Relaxed structures from a DFT study of these cases:
- Ru in place of one Ir atom in the top plane of the stepped Ir(211) surface
- Ru in place of one Ir atom 0.7 Å below the stepped Ir(211) surface
- Ru in place of one Ir atom 2.2 Å below the stepped Ir(211) surface
- Ru in place of one Ir atom 4.6 Å below the stepped Ir(211) surface

They can include metastable forms, forms that only their symmetry keeps from distorting, and reference structures, such as a clean host or a free molecule. Many lattices were held, and may come from another functional. Learned potentials proposed many of the starting structures, and made any amorphous part.

A slab (55 Ir and 1 Ru atoms), relaxed in rev-vdW-DF2 with the first 16 atoms held:
56
Lattice="8.6346 0 0 -1.7269 8.4602 0 0 0 23.7" pbc="T T F"
Ir 4.317 1.762 5.5
Ir 6.044 3.878 5.5
Ir -0.864 5.993 5.5
Ir 0.864 8.108 5.5
Ir 6.908 1.41 6.288
Ir 0 3.525 6.288
Ir 1.727 5.64 6.288
Ir 3.454 7.755 6.288
Ir 0.864 1.058 7.076
Ir 2.59 3.173 7.076
Ir 4.317 5.288 7.076
Ir 6.044 7.403 7.076
Ir 3.454 0.705 7.865
Ir 5.181 2.82 7.865
Ir 6.908 4.935 7.865
Ir 0 7.05 7.865
Ir 6.063 0.336 8.624
Ir 7.791 2.451 8.621
Ir 0.884 4.566 8.621
Ir 2.611 6.682 8.624
Ir 1.737 2.106 9.432
Ir 3.466 4.221 9.433
Ir 5.191 6.336 9.433
Ir -1.716 8.45 9.433
Ir 4.326 1.755 10.204
Ir 6.053 3.871 10.203
Ir -0.856 5.985 10.203
Ir 0.872 8.1 10.204
Ir 6.917 1.406 10.976
Ir 0.008 3.519 10.983
Ir 1.733 5.632 10.976
Ir 3.461 7.749 10.981
Ir 0.869 1.053 11.794
Ir 2.596 3.168 11.794
Ir 4.318 5.285 11.793
Ir 6.046 7.402 11.793
Ir 3.451 0.707 12.542
Ir 5.176 2.824 12.542
Ir 6.904 4.938 12.54
Ir -0.005 7.054 12.542
Ir 6.063 0.325 13.347
Ir 7.794 2.445 13.321
Ir 0.89 4.564 13.321
Ir 2.621 6.685 13.347
Ir 1.745 2.1 14.201
Ir 3.467 4.226 14.202
Ir 5.189 6.338 14.197
Ir -1.72 8.448 14.202
Ir 4.325 1.741 14.861
Ir 6.044 3.879 14.857
Ir -0.865 5.992 14.857
Ir 0.887 8.104 14.861
Ir 6.854 1.47 15.569
Ir -0.058 3.573 15.571
Ir 1.658 5.681 15.569
Ru 3.398 7.801 15.566

A slab (55 Ir and 1 Ru atoms), relaxed in rev-vdW-DF2 with the first 16 atoms held:
56
Lattice="8.6346 0 0 -1.7269 8.4602 0 0 0 23.7" pbc="T T F"
Ir 4.317 1.762 5.5
Ir 6.044 3.878 5.5
Ir -0.864 5.993 5.5
Ir 0.864 8.108 5.5
Ir 6.908 1.41 6.288
Ir 0 3.525 6.288
Ir 1.727 5.64 6.288
Ir 3.454 7.755 6.288
Ir 0.864 1.058 7.076
Ir 2.59 3.173 7.076
Ir 4.317 5.288 7.076
Ir 6.044 7.403 7.076
Ir 3.454 0.705 7.865
Ir 5.181 2.82 7.865
Ir 6.908 4.935 7.865
Ir 0 7.05 7.865
Ir 6.063 0.337 8.624
Ir 7.791 2.45 8.625
Ir 0.883 4.567 8.626
Ir 2.611 6.682 8.625
Ir 1.739 2.106 9.433
Ir 3.465 4.221 9.433
Ir 5.191 6.336 9.434
Ir -1.716 8.452 9.434
Ir 4.326 1.756 10.205
Ir 6.055 3.872 10.198
Ir -0.853 5.984 10.201
Ir 0.871 8.098 10.198
Ir 6.914 1.403 10.984
Ir 0.008 3.517 10.984
Ir 1.736 5.634 10.983
Ir 3.462 7.751 10.984
Ir 0.869 1.054 11.793
Ir 2.595 3.169 11.793
Ir 4.322 5.283 11.793
Ir 6.052 7.397 11.79
Ir 6.901 4.939 12.54
Ir -0.005 7.056 12.54
Ir 3.451 0.715 12.555
Ir 5.171 2.821 12.555
Ir 6.062 0.339 13.335
Ir 7.793 2.448 13.329
Ir 0.891 4.561 13.33
Ir 2.614 6.68 13.329
Ir 1.749 2.103 14.199
Ir 3.47 4.211 14.199
Ir 5.199 6.331 14.193
Ir -1.709 8.446 14.193
Ru 4.337 1.747 14.829
Ir 6.047 3.87 14.86
Ir -0.858 5.988 14.86
Ir 0.872 8.106 14.86
Ir 6.84 1.457 15.573
Ir -0.056 3.571 15.575
Ir 1.671 5.686 15.575
Ir 3.394 7.812 15.573

A slab (55 Ir and 1 Ru atoms), relaxed in rev-vdW-DF2 with the first 16 atoms held:
56
Lattice="8.6346 0 0 -1.7269 8.4602 0 0 0 23.7" pbc="T T F"
Ir 4.317 1.762 5.5
Ir 6.044 3.878 5.5
Ir -0.864 5.993 5.5
Ir 0.864 8.108 5.5
Ir 6.908 1.41 6.288
Ir 0 3.525 6.288
Ir 1.727 5.64 6.288
Ir 3.454 7.755 6.288
Ir 0.864 1.058 7.076
Ir 2.59 3.173 7.076
Ir 4.317 5.288 7.076
Ir 6.044 7.403 7.076
Ir 3.454 0.705 7.865
Ir 5.181 2.82 7.865
Ir 6.908 4.935 7.865
Ir 0 7.05 7.865
Ir 6.064 0.336 8.625
Ir 7.792 2.451 8.619
Ir 0.883 4.566 8.624
Ir 2.611 6.681 8.619
Ir 1.738 2.105 9.433
Ir 3.466 4.221 9.433
Ir 5.192 6.337 9.434
Ir -1.717 8.451 9.434
Ir 4.327 1.754 10.204
Ir 6.054 3.87 10.204
Ir -0.852 5.983 10.201
Ir 0.872 8.099 10.204
Ir 6.911 1.399 10.989
Ir 0.008 3.518 10.981
Ir 1.736 5.634 10.981
Ir 3.465 7.754 10.989
Ir 0.865 1.054 11.79
Ir 2.596 3.168 11.792
Ir 4.321 5.287 11.79
Ir 6.038 7.408 11.799
Ir 3.46 0.706 12.543
Ir 5.181 2.814 12.542
Ir 6.901 4.94 12.541
Ir -0.006 7.055 12.541
Ru 6.064 0.337 13.34
Ir 7.79 2.438 13.323
Ir 0.888 4.563 13.323
Ir 2.623 6.686 13.323
Ir 1.739 2.1 14.195
Ir 3.471 4.222 14.196
Ir 5.194 6.343 14.184
Ir -1.722 8.448 14.185
Ir 4.323 1.759 14.854
Ir 6.048 3.867 14.86
Ir -0.861 5.991 14.855
Ir 0.875 8.106 14.861
Ir 6.842 1.447 15.56
Ir -0.055 3.574 15.565
Ir 1.668 5.685 15.565
Ir 3.406 7.813 15.56

A slab (55 Ir and 1 Ru atoms), relaxed in rev-vdW-DF2 with the first 16 atoms held:
56
Lattice="8.6346 0 0 -1.7269 8.4602 0 0 0 23.7" pbc="T T F"
Ir 4.317 1.762 5.5
Ir 6.044 3.878 5.5
Ir -0.864 5.993 5.5
Ir 0.864 8.108 5.5
Ir 6.908 1.41 6.288
Ir 0 3.525 6.288
Ir 1.727 5.64 6.288
Ir 3.454 7.755 6.288
Ir 0.864 1.058 7.076
Ir 2.59 3.173 7.076
Ir 4.317 5.288 7.076
Ir 6.044 7.403 7.076
Ir 3.454 0.705 7.865
Ir 5.181 2.82 7.865
Ir 6.908 4.935 7.865
Ir 0 7.05 7.865
Ir 6.062 0.336 8.622
Ir 7.791 2.453 8.621
Ir 0.887 4.572 8.631
Ir 2.605 6.677 8.631
Ir 1.736 2.11 9.43
Ir 3.456 4.228 9.438
Ir 5.187 6.337 9.43
Ir -1.716 8.451 9.432
Ir 4.324 1.756 10.202
Ir 6.052 3.872 10.202
Ir -0.844 5.984 10.205
Ir 0.876 8.091 10.205
Ir 6.915 1.404 10.978
Ir 0.015 3.528 10.978
Ru 1.732 5.636 10.978
Ir 3.453 7.74 10.978
Ir 0.868 1.054 11.789
Ir 2.59 3.18 11.786
Ir 4.31 5.286 11.786
Ir 6.048 7.399 11.789
Ir 3.448 0.706 12.539
Ir 5.173 2.826 12.537
Ir 6.905 4.94 12.539
Ir 0.003 7.048 12.53
Ir 6.066 0.332 13.321
Ir 7.796 2.45 13.321
Ir 0.891 4.569 13.311
Ir 2.61 6.673 13.311
Ir 1.74 2.105 14.196
Ir 3.464 4.221 14.194
Ir 5.193 6.334 14.196
Ir -1.713 8.449 14.207
Ir 4.317 1.762 14.854
Ir 6.045 3.878 14.854
Ir -0.861 5.993 14.855
Ir 0.864 8.105 14.855
Ir 6.848 1.459 15.565
Ir -0.061 3.572 15.567
Ir 1.668 5.689 15.565
Ir 3.396 7.805 15.568
